Relaxed point defects in MgO (Fm-3m)

Each is one defect in a periodic cell, named by the atoms that it adds and removes. Nearby atoms may have rearranged, and its site needn't be the most stable one. Unless it was free, the lattice is the bulk crystal's, which may come from another functional.

One interstitial Cu atom (CuMg39O39, charge +3, atomic moments summing to 1.9 μB), loosely relaxed in r2SCAN:
79
Lattice="-6.3064 4.2043 6.3064 -6.3064 -6.3064 4.2043 6.3064 4.2043 6.3064" pbc="T T T"
Mg -1.821 -0.306 1.856
O -2.075 -2.18 2.093
O 0.057 -0.025 2.095
Cu -3.125 1.037 3.105
Mg -4.202 -4.233 4.215
O -4.214 -2.171 4.222
Mg -2.1 -2.175 4.212
O -2.099 -0.07 4.195
Mg 0.064 -0.005 4.206
O -4.191 2.145 4.183
O 0.045 2.104 4.218
Mg 2.124 2.088 4.209
Mg -4.443 -0.267 4.436
Mg -1.852 2.355 4.451
Mg -6.238 -4.214 6.311
O -4.191 -4.226 6.312
O -6.298 -2.115 6.313
O -2.113 -2.094 6.298
O -4.206 -0.01 6.337
O -0.019 0.014 6.294
O -6.287 2.09 6.292
O -2.088 2.101 6.346
O 2.121 2.098 6.327
O -4.181 4.182 6.29
O 0.018 4.194 6.327
O 4.221 4.181 6.279
Mg -4.19 -2.167 6.357
Mg -6.347 -0.008 6.351
Mg -2.105 -0.004 6.361
Mg -4.193 2.101 6.355
Mg 0.058 2.095 6.37
Mg -2.102 4.244 6.366
O -8.383 -2.057 8.424
Mg -6.24 -2.065 8.409
O -4.186 -2.112 8.415
Mg -2.098 -2.117 8.401
Mg -8.407 -0.014 8.412
O -6.289 -0.013 8.412
Mg -4.182 -0.013 8.413
O -2.091 -0.015 8.414
Mg -0.002 -0.011 8.413
Mg -6.23 2.032 8.414
Mg 2.103 2.024 8.422
O -4.182 2.088 8.413
Mg -2.095 2.091 8.425
O 0.009 2.089 8.435
O 2.092 4.113 8.43
Mg -4.179 4.198 8.41
O -2.104 4.19 8.422
Mg -0.055 4.18 8.421
Mg -12.545 -2.116 10.452
Mg -4.196 -2.126 10.47
O -8.414 -0.014 10.515
Mg -6.356 -0.018 10.47
O -4.208 -0.01 10.494
Mg -2.102 -0.017 10.465
O -0.014 -0.037 10.529
Mg -0.049 2.03 10.521
O -6.303 2.099 10.51
O -2.11 2.074 10.526
Mg -4.187 2.151 10.466
O -4.192 4.207 10.512
Mg -2.114 4.192 10.507
O -0.037 4.186 10.524
O -2.104 6.297 10.504
Mg -0.053 6.3 10.503
Mg -4.471 0.273 12.386
Mg -8.423 -0.01 12.622
O -6.354 -0.003 12.605
O -2.075 0.074 12.625
Mg -6.368 2.16 12.609
O -4.217 2.159 12.601
Mg -2.092 2.158 12.611
Mg -4.203 4.213 12.608
O -2.104 4.196 12.613
Mg -2.104 6.238 12.555
O -6.292 2.085 14.693
Mg -4.195 2.153 14.709
O -4.211 4.192 14.718

One interstitial Cu atom (CuMg39O39, charge -1), loosely relaxed in r2SCAN:
79
Lattice="-6.3064 4.2043 6.3064 -6.3064 -6.3064 4.2043 6.3064 4.2043 6.3064" pbc="T T T"
Mg -1.894 -0.206 1.902
O -2.078 -2.168 2.082
O 0.066 -0.032 2.073
Cu -3.157 1.049 3.159
Mg -4.21 -4.208 4.206
O -4.233 -2.168 4.238
Mg -2.094 -2.125 4.217
Mg 0.031 -0.007 4.213
O 0.068 2.132 4.228
Mg 2.113 2.093 4.211
Mg -4.422 -0.214 4.404
O -1.908 -0.186 4.381
O -4.401 2.296 4.374
Mg -1.888 2.309 4.403
Mg -6.277 -4.202 6.292
O -4.2 -4.21 6.324
O -6.267 -2.066 6.314
O -2.128 -2.135 6.348
Mg -6.346 0.005 6.341
Mg -2.093 0.002 6.325
O 0.037 0.02 6.341
O -6.351 2.09 6.342
Mg -4.214 2.117 6.314
O 2.122 2.056 6.274
Mg 2.096 4.187 6.289
Mg -4.198 -2.139 6.351
O -4.226 -0.018 6.365
O -2.077 2.137 6.362
Mg 0.048 2.105 6.357
O 1.913 4.015 8.232
Mg -6.262 -2.063 8.4
O -4.19 -2.107 8.423
Mg -2.1 -2.105 8.404
O -8.383 -2.038 8.423
Mg -8.417 -0.001 8.406
O -6.308 -0.002 8.406
Mg -4.198 -0.001 8.406
O -2.119 0 8.405
Mg -0.005 -0.001 8.405
Mg -6.264 2.062 8.412
O -4.191 2.103 8.388
Mg -2.1 2.104 8.406
O -0.036 2.062 8.427
Mg 2.094 2.071 8.41
Mg -4.194 4.209 8.397
O -2.109 4.222 8.41
Mg -0.03 4.191 8.402
O -4.228 0.014 10.449
O -10.489 -2.057 10.539
Mg -8.417 -2.056 10.543
O -6.347 -2.093 10.47
O -2.076 -2.14 10.45
O -8.423 0.014 10.511
Mg -6.347 -0.008 10.471
Mg -2.097 -0.006 10.483
O 0.031 -0.022 10.471
Mg -0.053 2.045 10.512
O -6.261 2.059 10.498
Mg -4.195 2.135 10.461
O -2.124 2.13 10.464
O -4.201 4.207 10.488
Mg -2.116 4.194 10.501
O -0.071 4.174 10.538
O -2.108 6.286 10.504
Mg -0.033 6.318 10.512
Mg -4.415 0.207 12.413
O -1.916 0.175 12.429
Mg -8.42 0.007 12.617
O -6.374 0.026 12.58
Mg -2.098 2.118 12.595
Mg -6.361 2.156 12.606
O -4.234 2.165 12.574
Mg -4.205 4.206 12.606
O -2.113 4.186 12.607
Mg -2.113 6.258 12.576
O -6.345 2.142 14.692
Mg -4.214 2.133 14.709
O -4.194 4.203 14.712
Mg -6.257 2.096 16.762

One interstitial Cu atom (CuMg39O39, atomic moments summing to 0.7 μB), loosely relaxed in r2SCAN:
79
Lattice="-6.3064 4.2043 6.3064 -6.3064 -6.3064 4.2043 6.3064 4.2043 6.3064" pbc="T T T"
Mg -1.899 -0.199 1.902
O -2.083 -2.155 2.084
O 0.054 -0.024 2.079
Cu -3.159 1.051 3.163
Mg -4.208 -4.209 4.203
O -4.224 -2.157 4.225
Mg -2.094 -2.121 4.213
Mg 0.026 -0.004 4.21
O 0.056 2.124 4.221
Mg 2.111 2.094 4.207
O -1.978 -0.116 4.312
O -4.331 2.224 4.31
Mg -4.419 -0.212 4.405
Mg -1.891 2.306 4.404
Mg -6.282 -4.205 6.294
O -4.198 -4.212 6.314
O -6.285 -2.086 6.308
Mg -4.198 -2.146 6.345
O -2.119 -2.118 6.327
Mg -6.348 0.003 6.341
Mg -2.095 0 6.322
O 0.019 0.014 6.323
O -6.334 2.096 6.323
Mg -4.213 2.113 6.316
O 2.113 2.077 6.291
Mg 2.095 4.191 6.289
O -4.222 -0.017 6.355
O -2.084 2.124 6.353
Mg 0.044 2.101 6.353
O 1.984 4.088 8.297
O -8.388 -2.05 8.422
Mg -6.261 -2.064 8.402
O -4.193 -2.107 8.414
Mg -2.1 -2.103 8.403
Mg -8.423 -0.001 8.406
O -6.309 -0.001 8.406
Mg -4.194 -0.001 8.405
O -2.108 0 8.405
Mg -0.004 -0.002 8.405
Mg -6.264 2.064 8.409
O -4.194 2.104 8.397
Mg -2.101 2.102 8.408
O -0.016 2.08 8.421
Mg 2.097 2.079 8.408
Mg -4.197 4.209 8.4
O -2.109 4.213 8.412
Mg -0.025 4.194 8.403
O -10.498 -2.078 10.521
Mg -8.418 -2.063 10.55
O -6.331 -2.099 10.489
O -2.084 -2.127 10.459
O -8.42 0.006 10.511
Mg -6.35 -0.005 10.471
O -4.225 0.014 10.457
Mg -2.099 -0.004 10.487
O 0.013 -0.017 10.488
Mg -0.048 2.049 10.509
O -6.28 2.081 10.503
Mg -4.195 2.141 10.467
O -2.116 2.112 10.485
O -4.2 4.208 10.498
Mg -2.113 4.198 10.502
O -0.059 4.181 10.53
O -2.109 6.295 10.502
Mg -0.027 6.315 10.51
Mg -4.41 0.201 12.41
O -1.985 0.106 12.498
Mg -8.417 0.003 12.617
O -6.361 0.018 12.587
Mg -2.099 2.116 12.599
Mg -6.355 2.151 12.609
O -4.227 2.152 12.586
Mg -4.204 4.206 12.608
O -2.11 4.195 12.608
Mg -2.113 6.265 12.57
O -6.325 2.123 14.697
Mg -4.211 2.125 14.711
O -4.205 4.204 14.712
Mg -6.263 2.1 16.766

One interstitial Cu atom (CuMg39O39, charge +2, atomic moments summing to 0.9 μB), loosely relaxed in r2SCAN:
79
Lattice="-6.3064 4.2043 6.3064 -6.3064 -6.3064 4.2043 6.3064 4.2043 6.3064" pbc="T T T"
Mg -1.857 -0.235 1.894
O -2.085 -2.15 2.087
O 0.059 -0.021 2.081
Cu -3.149 1.053 3.239
Mg -4.212 -4.222 4.203
O -4.225 -2.168 4.217
Mg -2.094 -2.154 4.2
O -2.005 -0.083 4.157
Mg 0.064 -0.006 4.198
O 0.075 2.122 4.219
Mg 2.125 2.1 4.209
Mg -4.496 -0.279 4.407
Mg -1.811 2.38 4.413
Mg -6.254 -4.208 6.305
O -4.196 -4.217 6.305
Mg -4.192 -2.156 6.346
O -6.293 -2.099 6.307
O -2.117 -2.083 6.289
Mg -6.365 0.004 6.345
O -4.213 0.001 6.307
Mg -2.104 0.005 6.327
O -0.016 0.022 6.291
O -6.304 2.099 6.29
Mg -4.209 2.111 6.319
O -2.096 2.111 6.312
O 2.118 2.11 6.326
O 0.004 4.204 6.313
Mg 0.058 2.102 6.362
O -4.186 -2.096 8.412
Mg -2.104 -2.097 8.399
O -8.389 -2.041 8.417
Mg -6.235 -2.044 8.404
Mg -8.418 0.004 8.405
O -6.292 0.002 8.404
Mg -4.185 0.001 8.402
O -2.104 0.001 8.402
Mg -0.011 -0.001 8.404
Mg -6.248 2.054 8.405
O -4.189 2.095 8.394
Mg -2.104 2.097 8.409
O -0.009 2.095 8.425
Mg 2.094 2.055 8.418
Mg -4.187 4.203 8.397
O -2.112 4.199 8.409
Mg -0.054 4.193 8.413
O 2.038 4.149 8.457
O -10.499 -2.112 10.484
Mg -4.206 -2.112 10.491
O -2.099 -2.113 10.491
O -8.42 0 10.506
Mg -6.353 -0.004 10.468
O -4.209 -0.007 10.492
Mg -2.107 -0.012 10.483
O -0.018 -0.027 10.519
Mg -0.072 2.028 10.512
O -6.292 2.091 10.502
Mg -4.197 2.142 10.465
O -2.124 2.076 10.519
O -4.194 4.209 10.505
Mg -2.126 4.195 10.505
O -0.077 4.186 10.525
O -2.114 6.309 10.502
Mg -0.065 6.319 10.497
O 2.005 6.391 10.46
Mg -8.417 -2.051 10.554
Mg -4.453 0.231 12.406
Mg -8.428 0.004 12.612
O -6.368 0.011 12.591
O -4.219 2.148 12.593
Mg -2.098 2.142 12.609
Mg -6.362 2.16 12.602
Mg -4.212 4.214 12.608
O -2.119 4.202 12.611
Mg -2.11 6.26 12.568
O -2.037 0.049 12.658
O -6.321 2.112 14.692
Mg -4.218 2.158 14.697
O -4.217 4.206 14.711
Mg -6.26 2.098 16.759

One interstitial Cu atom (CuMg80O80, charge +1), relaxed in r2SCAN:
161
Lattice="-4.2043 8.4085 8.4085 -8.4085 8.4085 -4.2043 -4.2043 -8.4085 8.4085" pbc="T T T"
O -4.205 4.203 -2.1
Mg -8.416 6.306 -2.098
O -6.31 6.304 -2.103
O -8.407 8.397 -2.109
O -4.2 2.105 0
Mg -2.103 2.097 -0.008
O -10.511 4.206 0.003
Mg -8.41 4.206 0.002
O -6.309 4.205 -0.003
Mg -4.206 4.2 -0.008
Mg -10.507 6.304 0.003
O -8.411 6.304 -0.002
Mg -6.316 6.302 -0.01
O -10.507 8.403 0
Mg -8.406 8.391 -0.003
O -4.19 0.008 2.104
Mg -2.1 -0.006 2.097
Mg -6.25 0.054 2.102
O -10.51 2.108 2.1
Mg -8.405 2.12 2.103
O -6.298 2.114 2.103
Mg -4.194 2.11 2.097
O -2.094 2.091 2.09
Mg -10.507 4.206 2.101
O -8.406 4.206 2.098
Mg -6.31 4.205 2.094
O -4.212 4.21 2.089
O -10.507 6.304 2.104
Mg -8.41 6.304 2.099
O -6.317 6.306 2.092
Mg -10.511 8.389 2.105
O -8.41 8.402 2.102
Mg -6.311 8.403 2.101
O -10.528 10.46 2.12
Mg -8.397 10.479 2.113
Mg -10.732 12.39 2.314
O -2.176 4.127 4.13
O -4.191 -2.102 4.215
O -10.507 0.012 4.215
O -6.306 -0.002 4.207
Mg -4.196 -0.005 4.206
Mg -10.509 2.106 4.198
O -8.406 2.113 4.21
Mg -6.307 2.106 4.203
O -4.214 2.09 4.207
Mg -2.109 2.072 4.193
O -10.5 4.203 4.194
Mg -8.399 4.207 4.194
O -6.307 4.205 4.2
Mg -4.232 4.194 4.191
O -12.608 6.303 4.204
Mg -10.502 6.305 4.201
O -8.406 6.304 4.201
Mg -6.323 6.309 4.199
O -4.25 6.323 4.185
Mg -12.611 8.402 4.204
O -10.511 8.396 4.212
Mg -8.408 8.401 4.209
O -6.318 8.414 4.202
O -8.415 10.499 4.216
O -10.529 12.595 4.247
Mg -6.253 -2.105 4.258
Mg -8.41 0.051 4.253
Mg -10.509 10.457 4.258
Mg -6.303 -4.209 6.314
O -4.2 -4.204 6.309
Mg -8.41 -2.104 6.319
O -6.301 -2.103 6.317
Mg -4.193 -2.107 6.317
Mg -10.511 -0.005 6.307
O -8.409 0.004 6.315
Mg -6.311 -0.006 6.312
O -4.21 -0.014 6.309
Mg -4.256 2.047 6.304
Mg -12.612 2.052 6.256
O -10.507 2.103 6.306
Mg -8.403 2.106 6.311
O -6.316 2.095 6.306
O -12.593 4.187 6.264
Mg -10.458 4.206 6.257
O -8.398 4.204 6.301
Mg -6.321 4.204 6.306
O -4.253 4.185 6.323
Mg -12.599 6.315 6.281
O -10.496 6.301 6.298
Mg -8.4 6.311 6.304
O -6.31 6.307 6.306
Mg -4.237 6.318 6.315
O -12.615 8.419 6.298
Mg -10.505 8.401 6.316
O -8.408 8.406 6.309
Mg -6.315 8.414 6.309
Mg -12.613 10.515 6.312
O -10.512 10.504 6.318
Mg -8.406 10.506 6.314
O -12.622 12.612 6.318
Mg -10.515 12.609 6.321
Mg -12.402 3.997 8.204
O -12.534 6.379 8.338
O -4.201 -6.313 8.398
O -6.304 -4.206 8.405
Mg -4.198 -4.208 8.393
O -8.413 -2.103 8.398
Mg -6.304 -2.104 8.395
O -10.504 -0.013 8.406
Mg -8.404 -0.005 8.403
O -6.305 0.004 8.4
O -12.594 2.057 8.392
Mg -10.461 2.051 8.41
O -8.399 2.096 8.409
Mg -6.311 2.106 8.405
O -4.206 2.102 8.408
O -10.463 4.187 8.393
Mg -8.394 4.204 8.41
O -6.317 4.204 8.415
Mg -10.478 6.316 8.4
O -8.403 6.308 8.41
Mg -6.313 6.311 8.412
O -4.219 6.3 8.418
Mg -12.6 8.438 8.4
O -10.497 8.419 8.416
Mg -8.399 8.414 8.406
O -6.306 8.406 8.406
Mg -4.209 8.402 8.4
O -12.612 10.516 8.41
Mg -10.504 10.517 8.408
Mg -4.258 4.206 8.461
Cu -13.671 5.258 9.478
Mg -6.313 -4.215 10.482
Mg -8.459 -2.104 10.458
O -6.32 -2.085 10.466
O -8.407 -0.001 10.508
Mg -6.304 0.051 10.462
O -10.498 2.088 10.508
Mg -8.406 2.106 10.512
O -6.307 2.114 10.505
Mg -10.479 4.192 10.523
O -8.405 4.206 10.515
Mg -6.315 4.207 10.522
O -10.459 6.325 10.53
Mg -8.389 6.31 10.516
O -6.308 6.305 10.515
Mg -14.727 8.44 10.52
O -12.594 8.456 10.528
O -12.529 4.123 10.582
O -14.801 6.391 10.585
Mg -12.39 6.523 10.72
Mg -6.518 -1.891 12.403
O -6.323 0.046 12.595
Mg -8.461 0.052 12.614
Mg -10.519 2.108 12.617
O -8.415 2.114 12.611
Mg -6.308 2.12 12.612
Mg -12.603 4.193 12.639
O -10.5 4.209 12.627
Mg -8.403 4.204 12.621
Mg -14.728 6.316 12.637
O -12.596 6.323 12.655
O -8.422 0.013 14.708
O -10.514 2.105 14.715
Mg -8.413 2.109 14.715
